Relaxed crystal structures

ThMo2O8 (P-3m1), relaxed in r2SCAN:
{"group": "P-3m1", "cell": {"a": 6.308, "c": 5.463}, "sites": [["Th", "1a", 0, 0, 0], ["Mo", "2d", "1/3", "2/3", 0.3294], ["O", "2d", "1/3", "2/3", 0.6409], ["O", "6i", 0.1776, 0.8224, 0.228]]}
